Relaxed structures from a DFT study of these cases:
- Sn on In's site near the interface of amorphous HfO2 on amorphous In2O3
- Sn on In's site with added H near the interface of amorphous HfO2 on amorphous In2O3

They can include metastable forms and reference structures, such as a clean host or a free molecule. Learned potentials proposed many of the starting structures, and made any amorphous part.

A periodic cell (Hf40In51O158Sn, charge +1), relaxed in r2SCAN:
250
Lattice="11 0 0 0 11 0 0 0 26.2338" pbc="T T T"
O 10.914 9.491 0.028
Hf 5.411 5.465 0.178
O 5.86 9.485 0.246
O 9.541 7.17 0.279
Hf 7.757 8.188 0.252
O 10.987 4.571 0.447
In 9.842 0.222 0.643
O 1.107 0.853 0.558
O 3.823 6.526 0.587
In 1.751 5.741 0.739
O 7.744 0.875 0.763
O 2.744 3.714 0.999
O 2.82 9.711 1.123
In 5.748 0.365 1.408
In 0.794 2.896 1.394
In 4.369 8.351 1.464
O 3.811 1.316 1.62
O 8.696 9.384 1.721
O 9.934 1.97 1.895
O 6.597 7.464 1.871
In 7.961 2.835 2.016
O 5.584 4.664 1.984
In 10.703 8.399 1.961
O 1.466 7.33 2.166
In 2.145 0.182 2.46
O 6.13 2.044 2.678
In 4.241 3.114 2.737
O 8.376 4.762 2.766
O 1.088 4.822 2.926
O 0.221 10.243 3.122
O 5.617 10.166 3.214
O 1.39 1.998 3.287
In 6.672 5.859 3.311
O 4.207 7.577 3.425
In 7.411 9.044 3.359
In 10.175 5.313 3.597
O 9.943 7.438 3.724
In 10.311 1.445 3.921
In 2.376 6.513 3.853
O 8.278 2.039 4.138
O 3.574 4.549 4.246
O 2.672 10.656 4.526
In 6.367 0.943 4.617
O 4.369 2.033 4.702
In 1.652 3.619 4.678
O 7.151 7.421 4.658
O 10.492 3.454 4.787
In 4.205 9.143 4.828
O 7.901 10.364 4.919
In 0.833 9.706 5.12
O 6.515 4.843 5.231
O 2.246 8.121 5.358
O 1.391 5.614 5.628
O 10.648 0.515 5.729
In 8.364 3.505 5.665
O 9.25 5.492 5.669
In 9.113 7.541 5.683
In 4.877 3.702 5.907
O 5.113 10.687 6.102
In 3.243 0.894 6.213
O 6.717 2.306 6.333
O 1.817 2.587 6.498
In 6.272 6.531 6.533
O 10.417 8.946 6.512
O 4.68 7.946 6.571
In 8.932 10.529 6.697
In 10.847 4.942 6.985
In 2.737 6.794 7.049
O 7.654 8.073 7.208
O 4.547 5.335 7.351
In 0.285 1.584 7.55
O 4.203 2.393 7.532
O 9.662 3.191 7.502
O 1.852 10.923 7.619
In 5.679 9.343 7.894
In 5.978 1.369 8.074
O 1.702 5.062 8.168
O 10.205 6.519 8.22
O 7.38 10.765 8.163
O 10.077 0.113 8.417
O 7.468 5.391 8.374
O 1.769 7.746 8.619
In 0.45 9.359 8.606
In 2.869 3.494 8.65
O 4.621 10.898 8.837
In 8.414 7.253 9.02
O 5.79 7.598 9.162
O 1.435 2.126 9.399
O 6.567 2.83 9.387
In 8.567 3.684 9.406
In 5.667 5.374 9.37
In 2.795 0.372 9.684
In 0.737 6.102 9.699
O 9.621 8.908 9.739
In 8.559 10.854 10.029
O 10.397 4.462 10.11
O 4.165 4.21 10.158
O 1.424 10.053 10.453
O 9.286 1.874 10.586
O 6.525 9.875 10.823
In 0.266 2.807 11.081
O 7.88 7.339 11.101
Sn 5.679 8.08 11.147
O 3.627 1.548 11.248
In 5.423 2.654 11.183
O 3.63 7.563 11.219
O 7.608 4.23 11.354
O 0.456 7.198 11.424
O 1.74 4.794 11.506
O 5.694 6.041 11.502
In 9.639 8.304 11.835
In 1.964 8.646 11.862
In 3.676 5.503 11.964
O 6.723 1.389 12.14
O 8.856 10.305 12.098
In 8.366 2.642 12.44
In 7.622 5.867 12.636
O 0.901 1.587 12.769
O 10.243 3.69 12.893
In 0.206 5.523 12.852
In 6.813 10.476 12.903
O 4.558 3.656 12.976
In 2.905 2.301 13.101
O 5.8 8.613 13.135
O 9.47 6.762 13.346
O 0.198 9.028 13.286
O 3.119 9.05 13.546
In 10.153 10.781 13.653
O 9.243 1.587 14.037
O 3.971 6.041 14.102
O 7.17 3.401 14.198
O 1.646 3.859 14.197
O 6.694 5.969 14.499
O 3.636 0.985 14.557
Hf 0.119 2.605 14.59
O 0.788 6.356 14.692
Hf 4.503 8.074 14.728
O 8.876 9.246 14.684
Hf 5.429 4.276 14.805
In 2.208 10.406 14.794
O 6.858 0.298 14.994
O 0.466 0.494 15.169
Hf 10.475 7.937 15.158
Hf 2.434 5.454 15.501
Hf 7.926 2.161 15.642
O 9.667 3.585 15.666
O 1.218 8.773 15.718
O 6.213 8.383 15.764
O 3.617 3.81 15.873
O 3.858 9.715 16.053
Hf 4.911 0.594 16.165
O 9.239 6.476 16.241
O 5.901 2.544 16.279
O 3.361 7.138 16.301
Hf 7.171 6.784 16.401
Hf 8.064 9.984 16.423
O 9.113 0.745 16.555
O 0.895 2.402 16.589
O 5.734 5.305 16.662
O 10.054 9.319 16.926
Hf 9.39 4.689 17.302
O 1.764 5.018 17.347
Hf 0.086 0.706 17.399
Hf 2.295 8.481 17.395
O 6.264 10.679 17.408
O 8.041 3.175 17.508
O 3.649 1.131 17.596
Hf 2.567 3.07 17.635
O 7.803 8.318 17.713
O 1.534 10.364 17.869
Hf 6.252 3.954 18.011
O 0.685 7.443 18.133
O 7.647 5.588 18.23
O 4.4 3.416 18.527
O 10.625 4.416 18.781
Hf 9.935 8.585 18.83
O 8.481 10.313 18.816
O 1.497 1.624 18.939
O 10.075 1.514 19.018
Hf 6.568 9.642 19.09
O 3.193 8.989 19.216
Hf 2.928 0.105 19.374
Hf 1.222 5.788 19.378
O 5.845 7.808 19.419
O 2.132 3.844 19.613
O 3.166 6.225 19.585
O 9.058 7.15 19.895
O 4.981 10.717 19.858
Hf 0.243 2.881 20.126
O 6.13 4.441 20.075
Hf 7.144 6.368 20.239
O 10.52 9.861 20.253
Hf 8.941 0.549 20.417
Hf 4.09 3.62 20.5
O 7.211 1.751 20.573
Hf 4.043 7.609 20.561
O 0.518 7.376 20.666
O 3.662 1.657 20.775
O 7.179 10.186 21.043
O 0.305 4.871 21.178
O 1.949 10.686 21.207
O 9.59 2.44 21.324
O 8.44 5.087 21.292
Hf 5.631 0.726 21.52
O 5.498 6.607 21.59
Hf 7.467 3.432 21.821
Hf 0.864 9.046 21.755
O 3.204 4.677 21.948
Hf 9.897 6.494 21.851
O 1.09 2.417 21.987
O 7.822 7.547 21.993
O 5.381 2.812 22.123
O 2.793 7.97 22.096
O 9.328 0.076 22.36
O 10.024 8.486 22.653
O 4.27 10.864 22.711
Hf 2.491 1.019 22.815
Hf 8.046 9.518 22.881
Hf 1.316 4.402 23.023
O 6.503 4.715 23.223
Hf 10.242 1.729 23.279
O 0.564 6.383 23.266
O 6.786 0.258 23.495
O 8.222 2.68 23.477
Hf 6.614 6.721 23.459
Hf 4.452 4.348 23.563
O 6.194 8.753 23.668
O 0.833 0.531 23.81
O 2.993 2.781 23.8
O 1.18 8.967 23.849
O 9.084 6.261 23.914
O 10.752 3.606 24.014
O 4.675 6.335 24.15
Hf 2.663 7.262 24.079
O 2.543 5.195 24.441
Hf 5.064 10.264 24.536
Hf 10.483 7.841 24.71
O 8.608 9.014 24.811
O 3.17 0.402 24.852
O 3.553 8.88 24.937
O 9.378 1.057 25.015
Hf 7.455 1.729 25.098
In 9.416 4.723 25.342
O 4.967 3.797 25.459
O 5.509 1.092 25.58
O 6.888 6.556 25.574
O 1.286 7.303 25.631
Hf 1.812 10.075 25.564
In 3.533 2.211 25.886
O 7.884 3.519 26.134

A periodic cell (Hf40In51O158Sn, charge +3), relaxed in r2SCAN:
250
Lattice="11 0 0 0 11 0 0 0 26.2338" pbc="T T T"
O 10.915 9.5 0.038
Hf 5.471 5.44 0.156
O 9.545 7.166 0.266
Hf 7.771 8.211 0.255
O 5.867 9.486 0.286
O 0.011 4.567 0.47
In 9.85 0.236 0.629
O 1.134 0.838 0.578
O 3.867 6.468 0.604
In 1.787 5.726 0.671
O 7.754 0.91 0.784
O 2.785 3.689 0.974
O 2.837 9.688 1.142
In 5.791 0.346 1.446
In 0.835 2.88 1.384
In 4.375 8.314 1.424
O 3.86 1.29 1.629
O 8.73 9.399 1.736
O 9.971 1.969 1.91
O 6.665 7.466 1.897
In 10.73 8.386 1.948
In 7.994 2.829 2.011
O 5.694 4.647 1.959
O 1.481 7.292 2.14
In 2.211 0.155 2.488
In 4.302 3.114 2.626
O 6.172 2.045 2.744
O 8.452 4.707 2.832
O 1.166 4.784 2.943
O 0.281 10.223 3.14
O 1.46 1.969 3.283
In 6.758 5.855 3.305
O 5.698 10.181 3.322
O 4.245 7.534 3.391
In 7.468 9.007 3.381
In 10.26 5.293 3.604
O 9.999 7.418 3.728
In 2.414 6.481 3.811
In 10.402 1.415 3.908
O 8.361 1.96 4.197
O 3.678 4.426 4.16
In 6.463 0.886 4.636
O 2.784 10.571 4.55
In 1.755 3.559 4.674
O 7.19 7.39 4.697
O 4.464 1.845 4.847
O 10.602 3.417 4.84
In 4.283 9.018 4.866
O 7.946 10.292 5.005
In 0.921 9.634 5.091
O 6.621 4.766 5.199
O 2.318 8.052 5.372
O 1.516 5.54 5.609
O 10.851 0.537 5.723
In 8.448 3.468 5.654
In 4.964 3.62 5.749
O 9.314 5.472 5.677
In 9.137 7.532 5.676
In 3.339 0.739 6.296
O 5.164 10.488 6.342
O 6.721 2.276 6.379
O 2.137 2.582 6.531
O 10.465 8.94 6.482
In 6.349 6.277 6.647
O 4.764 7.673 6.558
In 9.123 10.614 6.658
In 10.93 4.924 6.961
In 2.8 6.675 7.045
O 4.486 4.935 7.303
O 7.671 7.931 7.269
In 0.477 1.645 7.53
O 9.739 3.154 7.48
O 1.958 10.835 7.668
In 5.931 9.101 7.792
In 6.138 1.242 8.114
O 10.354 6.551 8.139
O 4.09 1.61 8.246
O 1.747 4.986 8.183
O 7.631 10.773 8.183
O 10.299 0.161 8.364
O 7.493 5.336 8.356
In 3.111 3.496 8.524
O 1.879 7.689 8.613
In 0.571 9.301 8.556
In 8.606 7.172 9.008
O 5.673 7.471 9.221
In 8.627 3.622 9.338
O 1.477 2.236 9.376
O 6.652 2.732 9.426
O 5.616 10.347 9.516
In 2.753 0.449 9.712
In 0.837 6.077 9.708
O 9.706 8.94 9.673
In 5.985 5.29 9.771
In 8.93 10.978 9.939
O 10.33 4.549 10.09
O 4.316 9.879 10.075
O 4.274 4.188 10.193
O 1.336 10.1 10.441
O 9.353 1.951 10.617
O 7.932 7.286 10.965
Sn 5.056 8.121 11.007
In 0.315 2.928 11.057
In 5.357 2.512 11.174
O 3.225 7.345 11.239
O 3.55 1.517 11.336
O 7.456 4.338 11.296
O 0.345 7.164 11.405
O 1.638 4.733 11.497
O 5.544 6.214 11.658
In 9.575 8.312 11.775
In 1.776 8.695 11.87
O 6.747 1.267 12.042
In 3.583 5.36 12
O 8.74 10.294 11.961
In 8.273 2.72 12.41
In 7.513 6.021 12.616
O 5.706 8.86 12.743
O 0.804 1.606 12.756
O 10.145 3.74 12.877
In 0.088 5.572 12.857
O 4.513 3.61 12.985
In 6.919 10.497 13.12
In 2.829 2.295 13.153
O 0.105 9.084 13.227
O 9.361 6.863 13.366
O 3.051 9.11 13.474
In 10.157 10.881 13.523
O 9.161 1.606 13.998
O 3.868 6.047 14.078
O 7.089 3.322 14.16
O 1.573 3.889 14.162
O 6.619 5.897 14.464
O 3.59 0.997 14.581
Hf 0.033 2.652 14.574
O 8.81 9.423 14.608
O 0.688 6.385 14.704
Hf 4.353 8.083 14.671
Hf 5.375 4.245 14.808
In 2.141 10.451 14.774
O 6.812 0.351 15.046
Hf 10.354 7.981 15.144
O 0.407 0.557 15.154
O 6.155 8.389 15.39
Hf 2.358 5.469 15.481
Hf 7.889 2.188 15.662
O 9.585 3.607 15.664
O 1.117 8.844 15.687
O 3.541 3.819 15.85
O 3.783 9.73 16.05
Hf 4.856 0.632 16.197
O 9.09 6.484 16.175
O 3.294 7.189 16.233
O 5.847 2.582 16.278
Hf 7.052 6.824 16.335
Hf 8.028 10.017 16.442
O 9.101 0.762 16.58
O 0.858 2.498 16.564
O 5.649 5.333 16.649
O 9.853 9.055 16.916
Hf 9.308 4.751 17.3
Hf 2.263 8.566 17.347
Hf 0.06 0.846 17.41
O 1.766 5.067 17.356
O 6.244 10.788 17.426
O 7.984 3.219 17.515
O 3.561 1.136 17.597
Hf 2.534 3.119 17.641
O 7.384 8.388 17.575
O 1.342 10.364 17.93
Hf 6.203 4.009 18.019
O 0.727 7.457 18.098
O 7.581 5.647 18.216
O 4.365 3.424 18.525
O 10.587 4.488 18.752
O 8.509 10.241 18.807
O 1.448 1.683 18.93
Hf 10.106 8.629 18.937
O 10.016 1.589 19.016
Hf 6.541 9.676 19.081
O 3.148 9.033 19.177
Hf 2.881 0.142 19.396
Hf 1.221 5.827 19.351
O 5.794 7.874 19.486
O 2.098 3.889 19.614
O 3.162 6.245 19.608
O 8.994 7.281 19.832
O 4.935 10.747 19.861
Hf 0.192 2.954 20.128
O 6.084 4.5 20.07
Hf 7.105 6.429 20.233
O 10.528 9.986 20.339
Hf 8.916 0.569 20.414
Hf 4.059 3.67 20.5
O 7.188 1.794 20.565
O 0.437 7.499 20.587
Hf 4.012 7.66 20.562
O 3.63 1.698 20.769
O 7.164 10.236 21.034
O 0.278 4.949 21.159
O 1.953 10.724 21.222
O 9.558 2.492 21.327
O 8.424 5.146 21.253
Hf 5.605 0.771 21.502
O 5.46 6.645 21.605
Hf 7.457 3.478 21.808
Hf 9.865 6.556 21.844
Hf 0.858 9.109 21.8
O 1.066 2.481 21.979
O 3.176 4.716 21.96
O 7.808 7.584 21.988
O 5.359 2.862 22.106
O 2.753 8.019 22.091
O 9.276 0.144 22.373
O 10.006 8.54 22.663
O 4.264 10.913 22.721
Hf 2.472 1.068 22.816
Hf 8.026 9.569 22.89
Hf 1.291 4.457 23.011
O 6.497 4.754 23.214
O 0.571 6.457 23.223
Hf 10.221 1.784 23.275
Hf 6.586 6.76 23.447
O 6.774 0.292 23.515
O 8.19 2.719 23.475
Hf 4.444 4.372 23.553
O 6.186 8.79 23.676
O 0.805 0.576 23.782
O 2.997 2.807 23.803
O 9.103 6.298 23.902
O 1.178 9.014 23.87
O 10.731 3.666 24.01
Hf 2.659 7.291 24.068
O 4.658 6.354 24.154
O 2.51 5.223 24.46
Hf 5.059 10.297 24.531
Hf 10.478 7.878 24.703
O 8.61 9.058 24.824
O 3.153 0.409 24.852
O 9.371 1.117 25.029
O 3.563 8.886 24.955
Hf 7.446 1.77 25.097
O 4.997 3.786 25.432
In 9.428 4.777 25.368
O 5.515 1.09 25.612
O 6.894 6.596 25.562
O 1.29 7.331 25.624
Hf 1.824 10.077 25.596
In 3.562 2.2 25.864
O 7.882 3.568 26.148

A periodic cell (Hf40In51O158Sn, charge +3), relaxed in r2SCAN:
250
Lattice="11 0 0 0 11 0 0 0 26.2338" pbc="T T T"
O 10.892 9.488 0.035
Hf 7.746 8.142 0.242
Hf 5.665 5.392 0.327
O 9.546 7.123 0.251
O 5.853 9.429 0.309
O 0.033 4.562 0.469
In 1.861 5.673 0.546
O 3.973 6.366 0.544
In 9.867 0.238 0.621
O 1.113 0.822 0.584
O 7.774 0.868 0.759
O 2.784 3.654 1.008
O 2.797 9.662 1.124
In 4.29 8.245 1.349
In 5.798 0.288 1.446
In 0.836 2.885 1.418
O 3.86 1.242 1.645
O 6.651 7.163 1.748
O 8.686 9.292 1.743
O 9.975 1.958 1.916
In 10.756 8.305 1.899
In 7.994 2.784 2.049
O 5.694 4.504 2.098
O 1.537 7.211 2.072
In 2.191 0.129 2.473
O 6.198 1.934 2.735
In 4.299 2.998 2.762
O 8.421 4.635 2.96
O 1.139 4.73 2.961
O 0.263 10.168 3.094
O 1.457 1.93 3.303
O 4.258 7.498 3.338
O 5.699 10.112 3.334
In 6.701 5.778 3.406
In 7.471 8.97 3.38
In 10.256 5.277 3.625
In 2.436 6.403 3.773
O 10.083 7.413 3.758
In 10.407 1.374 3.917
O 8.367 1.879 4.176
O 3.653 4.4 4.249
O 2.745 10.532 4.548
In 6.47 0.838 4.644
In 1.71 3.55 4.687
O 7.198 7.371 4.651
O 4.479 1.841 4.761
O 10.554 3.374 4.836
In 4.27 8.996 4.816
In 0.87 9.531 5.022
O 7.915 10.215 5.054
O 6.566 4.731 5.318
O 2.318 8.002 5.314
In 8.443 3.444 5.605
O 1.447 5.537 5.611
O 10.827 0.448 5.724
O 9.302 5.451 5.685
In 9.107 7.5 5.675
In 4.927 3.521 5.91
In 3.307 0.754 6.233
O 5.145 10.516 6.341
O 6.833 2.2 6.367
O 2.014 2.539 6.495
O 4.756 7.7 6.517
O 10.463 8.888 6.504
In 9.088 10.556 6.683
In 6.267 6.225 6.784
In 10.892 4.925 6.981
In 2.792 6.653 7.007
O 7.657 7.894 7.246
O 4.438 5.037 7.337
In 0.438 1.613 7.515
O 9.758 3.119 7.487
O 4.301 2.111 7.66
In 5.91 9.083 7.725
O 2.019 10.884 7.751
In 6.15 1.279 8.113
O 1.708 4.989 8.175
O 10.264 6.513 8.219
O 7.524 10.68 8.276
O 10.264 0.117 8.366
O 7.542 5.24 8.383
In 3.059 3.529 8.54
In 0.556 9.264 8.537
O 1.864 7.669 8.582
In 8.482 7.162 9.051
O 5.825 7.257 9.141
In 8.715 3.594 9.344
O 1.498 2.211 9.378
O 6.65 2.714 9.532
O 4.848 0.114 9.595
O 5.114 9.665 9.617
In 0.811 6.079 9.696
O 9.696 8.891 9.68
In 2.671 0.43 9.776
In 6.034 4.996 9.79
In 8.91 10.945 9.958
O 10.424 4.497 10.101
O 4.251 4.032 10.233
O 1.36 10.004 10.45
O 9.384 1.912 10.616
Sn 5.43 7.959 10.991
In 0.356 2.905 11.097
O 7.779 7.486 11.054
In 5.266 2.264 11.23
O 3.475 7.397 11.22
O 7.688 4.376 11.26
O 0.431 7.152 11.426
O 3.392 1.46 11.457
O 1.696 4.724 11.53
O 5.647 6.025 11.65
In 9.645 8.315 11.772
In 1.91 8.621 11.87
In 3.642 5.354 11.973
O 8.812 10.291 11.968
O 6.776 1.168 12.079
In 8.272 2.684 12.393
In 7.599 5.97 12.644
O 0.78 1.584 12.79
O 5.737 8.83 12.769
O 10.161 3.73 12.885
In 0.148 5.543 12.88
O 4.535 3.57 12.995
O 0.15 9.081 13.228
In 7.039 10.398 13.218
In 2.801 2.362 13.259
O 9.414 6.852 13.321
O 3.081 9.125 13.498
In 10.249 10.919 13.473
O 9.159 1.597 14.002
O 7.108 3.359 14.133
O 3.899 6.044 14.063
O 1.543 3.909 14.189
O 6.64 5.942 14.464
O 3.587 1.021 14.616
Hf 0.002 2.657 14.604
O 8.802 9.457 14.587
O 0.71 6.411 14.712
Hf 4.398 8.09 14.651
Hf 5.388 4.276 14.795
In 2.161 10.467 14.786
O 6.82 0.376 15.075
Hf 10.387 8.018 15.133
O 0.418 0.566 15.175
O 6.182 8.439 15.41
Hf 2.38 5.498 15.493
Hf 7.885 2.212 15.656
O 9.571 3.64 15.655
O 1.143 8.86 15.683
O 3.547 3.837 15.833
O 3.809 9.748 16.053
Hf 4.868 0.641 16.211
O 9.108 6.516 16.163
O 3.321 7.209 16.218
O 5.853 2.615 16.262
Hf 7.073 6.859 16.342
Hf 8.049 10.056 16.458
O 9.11 0.809 16.588
O 0.85 2.521 16.578
O 5.659 5.366 16.639
O 9.887 9.109 16.894
Hf 9.312 4.778 17.298
Hf 2.283 8.585 17.343
Hf 0.066 0.861 17.425
O 1.781 5.085 17.355
O 6.261 10.811 17.448
O 7.985 3.245 17.511
O 3.582 1.165 17.612
O 7.444 8.416 17.581
Hf 2.539 3.138 17.653
O 1.365 10.387 17.921
Hf 6.203 4.037 18.009
O 0.733 7.479 18.077
O 7.591 5.674 18.203
O 4.367 3.462 18.526
O 10.593 4.51 18.744
O 8.53 10.278 18.804
O 1.459 1.707 18.933
Hf 10.11 8.652 18.925
O 10.026 1.615 19.029
Hf 6.563 9.699 19.094
O 3.162 9.072 19.157
Hf 1.221 5.852 19.346
Hf 2.894 0.171 19.404
O 5.803 7.897 19.431
O 2.106 3.916 19.619
O 3.156 6.284 19.581
O 8.993 7.316 19.831
O 4.948 10.754 19.884
Hf 0.2 2.979 20.136
O 6.101 4.51 20.061
Hf 7.115 6.449 20.218
O 10.541 10.009 20.323
Hf 8.929 0.595 20.429
Hf 4.078 3.697 20.515
Hf 4.017 7.702 20.52
O 7.202 1.817 20.586
O 0.434 7.521 20.559
O 3.653 1.725 20.765
O 7.187 10.259 21.041
O 0.276 4.964 21.155
O 8.432 5.164 21.236
O 1.955 10.765 21.226
O 9.572 2.51 21.343
Hf 5.618 0.798 21.514
O 5.463 6.671 21.52
Hf 7.456 3.511 21.823
Hf 9.876 6.569 21.838
Hf 0.861 9.135 21.779
O 1.085 2.506 21.983
O 3.182 4.729 21.975
O 7.804 7.59 22
O 2.759 8.091 22.04
O 5.367 2.881 22.119
O 9.296 0.158 22.386
O 10.009 8.552 22.646
O 4.269 10.954 22.738
Hf 2.479 1.1 22.834
Hf 8.04 9.581 22.898
Hf 1.306 4.477 23.009
O 6.471 4.802 23.188
O 0.665 6.506 23.157
Hf 10.231 1.814 23.286
Hf 6.477 6.817 23.394
O 6.789 0.329 23.534
O 8.196 2.773 23.502
Hf 4.441 4.406 23.601
O 6.165 8.847 23.642
O 0.817 0.616 23.808
O 3.019 2.828 23.826
O 1.165 9.057 23.848
O 9.241 6.283 23.892
O 10.752 3.689 24.011
O 4.554 6.444 23.956
Hf 2.631 7.322 24.006
O 2.493 5.236 24.503
Hf 5.045 10.322 24.537
Hf 10.483 7.88 24.686
O 8.596 9.024 24.817
O 3.158 0.437 24.877
O 3.546 8.908 24.94
O 9.381 1.156 25.035
Hf 7.45 1.783 25.107
In 9.442 4.786 25.389
O 6.889 6.577 25.444
O 5.03 3.852 25.476
O 5.524 1.097 25.636
O 1.292 7.352 25.604
Hf 1.805 10.101 25.579
In 3.601 2.225 25.9
O 7.846 3.62 26.201

A periodic cell (Hf40In51O158Sn, charge +3), relaxed in r2SCAN:
250
Lattice="11 0 0 0 11 0 0 0 26.2338" pbc="T T T"
O 10.866 9.498 0.017
Hf 7.726 8.119 0.228
Hf 5.754 5.365 0.334
O 9.545 7.131 0.253
O 5.819 9.397 0.323
O 0.021 4.568 0.476
In 1.881 5.644 0.485
O 4.018 6.294 0.514
O 1.059 0.85 0.584
In 9.826 0.238 0.653
O 7.732 0.909 0.786
O 2.766 3.634 0.997
O 2.724 9.698 1.087
In 4.145 8.221 1.224
In 0.799 2.889 1.426
In 5.767 0.273 1.451
O 3.836 1.235 1.632
O 6.714 7.009 1.634
O 8.679 9.331 1.696
In 10.794 8.296 1.863
O 9.927 1.973 1.955
O 1.603 7.211 1.996
In 7.941 2.822 2.08
O 5.756 4.474 2.118
In 2.146 0.144 2.46
In 4.274 3.024 2.674
O 6.157 1.929 2.766
O 8.429 4.634 3.049
O 1.145 4.738 2.969
O 0.249 10.16 3.084
O 4.285 7.514 3.243
O 1.436 1.949 3.312
O 5.727 10.158 3.345
In 6.727 5.861 3.393
In 7.558 9.133 3.39
In 10.28 5.303 3.636
In 2.453 6.415 3.72
O 10.136 7.432 3.734
In 10.374 1.436 3.956
O 3.65 4.453 4.14
O 8.332 1.96 4.246
O 2.761 10.552 4.519
O 7.254 7.502 4.568
In 6.426 0.893 4.671
In 1.739 3.548 4.7
In 4.284 9.001 4.726
O 4.431 1.91 4.824
O 10.594 3.41 4.887
In 0.883 9.565 5.024
O 7.944 10.342 5.071
O 2.314 8.006 5.232
O 6.594 4.912 5.327
In 8.444 3.551 5.615
O 1.504 5.525 5.612
In 9.096 7.549 5.646
O 10.857 0.494 5.727
In 4.94 3.692 5.719
O 9.348 5.513 5.706
In 3.325 0.728 6.248
O 5.173 10.563 6.239
O 6.707 2.381 6.352
O 4.732 7.723 6.448
O 2.16 2.567 6.546
O 10.45 8.923 6.487
In 9.109 10.593 6.707
In 6.236 6.288 6.902
In 10.944 4.95 6.996
In 2.787 6.676 6.961
O 4.432 4.928 7.309
O 7.626 7.979 7.256
In 0.496 1.637 7.539
O 9.769 3.171 7.494
In 5.804 9.186 7.729
O 1.953 10.839 7.659
In 6.205 1.418 8.09
O 4.157 1.595 8.242
O 1.759 4.973 8.204
O 10.39 6.564 8.206
O 7.444 10.756 8.317
O 10.225 0.21 8.358
O 7.579 5.314 8.414
O 1.913 7.704 8.527
In 0.592 9.303 8.55
In 3.115 3.475 8.557
O 5.639 7.191 8.97
In 8.617 7.218 8.981
In 8.731 3.667 9.344
O 1.537 2.176 9.39
O 4.608 9.761 9.408
O 6.702 2.81 9.508
In 2.936 0.307 9.639
O 9.727 8.997 9.649
In 0.925 6.111 9.725
In 6.081 5.183 9.873
In 8.901 0.032 9.964
O 4.301 4.142 10.237
O 10.4 4.575 10.159
O 1.467 10.042 10.42
O 9.371 1.997 10.628
Sn 4.846 8.086 10.568
O 7.909 7.382 10.922
In 0.373 2.911 11.052
O 3.096 7.281 11.069
In 5.345 2.469 11.241
O 3.6 1.378 11.349
O 7.48 4.477 11.405
O 0.338 7.186 11.401
O 1.667 4.732 11.532
O 5.477 6.368 11.596
In 9.586 8.344 11.737
In 1.798 8.68 11.928
O 6.825 1.305 12.049
In 3.6 5.371 12.02
O 5.534 9.392 11.955
O 8.808 10.331 11.953
In 8.288 2.825 12.44
In 7.399 6.245 12.645
O 0.804 1.574 12.745
In 0.03 5.582 12.806
O 10.186 3.726 12.895
O 4.506 3.588 13.002
In 2.834 2.248 13.147
O 0.118 9.102 13.229
In 7.073 10.573 13.189
O 5.933 8.744 13.254
O 9.329 6.928 13.35
O 3.111 9.001 13.516
In 10.231 10.94 13.48
O 9.14 1.614 13.993
O 3.871 6.016 14.104
O 7.077 3.404 14.198
O 1.601 3.831 14.183
O 6.552 6.026 14.515
O 3.589 0.968 14.59
Hf 0.043 2.648 14.596
O 0.661 6.378 14.648
O 8.775 9.485 14.578
Hf 5.348 4.301 14.841
Hf 4.41 8.057 14.794
In 2.17 10.402 14.794
O 6.795 0.405 15.093
O 0.437 0.548 15.145
Hf 10.349 8.011 15.105
Hf 2.314 5.461 15.476
Hf 7.88 2.224 15.666
O 9.597 3.63 15.653
O 6.169 8.43 15.696
O 1.137 8.791 15.656
O 3.541 3.848 15.887
O 3.787 9.713 16.07
Hf 4.85 0.632 16.215
O 9.128 6.515 16.19
O 5.842 2.588 16.315
O 3.262 7.151 16.282
Hf 7.096 6.83 16.439
Hf 8.023 10.053 16.449
O 9.086 0.803 16.569
O 0.834 2.479 16.587
O 5.67 5.334 16.686
O 9.93 9.233 16.838
Hf 9.335 4.746 17.298
O 1.673 5.053 17.331
Hf 0.043 0.815 17.411
Hf 2.192 8.525 17.374
O 6.204 10.714 17.434
O 8 3.228 17.518
O 3.58 1.167 17.618
Hf 2.513 3.133 17.662
O 7.705 8.369 17.701
O 1.413 10.4 17.851
Hf 6.2 3.985 18.035
O 0.605 7.471 18.09
O 7.601 5.631 18.231
O 4.345 3.452 18.546
O 10.559 4.464 18.782
Hf 9.895 8.622 18.823
O 8.46 10.352 18.789
O 1.443 1.683 18.938
O 10.02 1.579 19.035
Hf 6.533 9.677 19.109
O 3.113 9.062 19.154
O 5.787 7.85 19.344
Hf 2.869 0.153 19.384
Hf 1.158 5.832 19.362
O 3.088 6.302 19.517
O 2.083 3.904 19.626
O 8.985 7.23 19.883
O 4.923 10.717 19.895
Hf 0.184 2.939 20.146
O 6.087 4.468 20.084
Hf 7.096 6.408 20.223
O 10.475 9.917 20.238
Hf 8.906 0.586 20.43
Hf 4.055 3.656 20.53
Hf 3.982 7.687 20.472
O 7.173 1.793 20.588
O 0.439 7.427 20.601
O 3.627 1.692 20.776
O 7.165 10.231 21.046
O 0.245 4.906 21.18
O 1.889 10.757 21.205
O 8.402 5.126 21.257
O 9.546 2.478 21.355
Hf 5.598 0.767 21.532
O 5.431 6.676 21.474
Hf 0.813 9.094 21.714
Hf 7.424 3.485 21.835
Hf 9.864 6.522 21.838
O 1.056 2.465 21.995
O 3.164 4.715 21.972
O 7.772 7.568 22.007
O 2.745 8.088 22.004
O 5.342 2.842 22.141
O 9.305 0.117 22.381
O 9.989 8.514 22.624
O 4.235 10.913 22.733
Hf 2.45 1.066 22.822
Hf 8.031 9.55 22.892
Hf 1.294 4.438 23.015
O 6.425 4.799 23.167
O 0.674 6.471 23.158
Hf 10.204 1.787 23.303
Hf 6.41 6.822 23.363
O 6.762 0.332 23.525
O 8.179 2.778 23.526
Hf 4.415 4.392 23.615
O 6.141 8.849 23.636
O 2.982 2.813 23.811
O 1.141 9.049 23.803
O 0.8 0.606 23.854
O 9.267 6.255 23.899
O 4.496 6.445 23.899
O 10.745 3.652 24.032
Hf 2.592 7.315 23.963
O 2.478 5.214 24.515
Hf 5.018 10.305 24.537
Hf 10.467 7.864 24.67
O 8.584 9.003 24.798
O 3.143 0.43 24.862
O 9.334 1.135 25.049
O 3.51 8.889 24.952
Hf 7.412 1.784 25.116
In 9.436 4.77 25.386
O 6.882 6.577 25.371
O 5.034 3.822 25.474
Hf 1.743 10.123 25.525
O 5.5 1.068 25.639
O 1.275 7.35 25.584
In 3.579 2.215 25.877
O 7.803 3.661 26.222
